Relaxed crystal structures

EuDyCuS3 (Pnma), relaxed in r2SCAN+rVV10:
{"group": "Pnma", "cell": {"a": 10.163, "b": 3.88, "c": 12.673}, "sites": [["Eu", "4c", 0.2218, 0.25, 0.0008], ["Dy", "4c", 0.482, 0.25, 0.7595], ["Cu", "4c", 0.2665, 0.25, 0.2758], ["S", "4c", 0.0945, 0.25, 0.3951], ["S", "4c", 0.2367, 0.25, 0.6709], ["S", "4c", 0.45, 0.25, 0.3841]]}

SrYCuS3 (Pnma), relaxed in r2SCAN+rVV10:
{"group": "Pnma", "cell": {"a": 10.211, "b": 3.918, "c": 12.888}, "sites": [["Sr", "4c", 0.2267, 0.25, 0.0021], ["Y", "4c", 0.4852, 0.25, 0.7582], ["Cu", "4c", 0.2638, 0.25, 0.2778], ["S", "4c", 0.0888, 0.25, 0.3919], ["S", "4c", 0.2388, 0.25, 0.6745], ["S", "4c", 0.4483, 0.25, 0.3825]]}
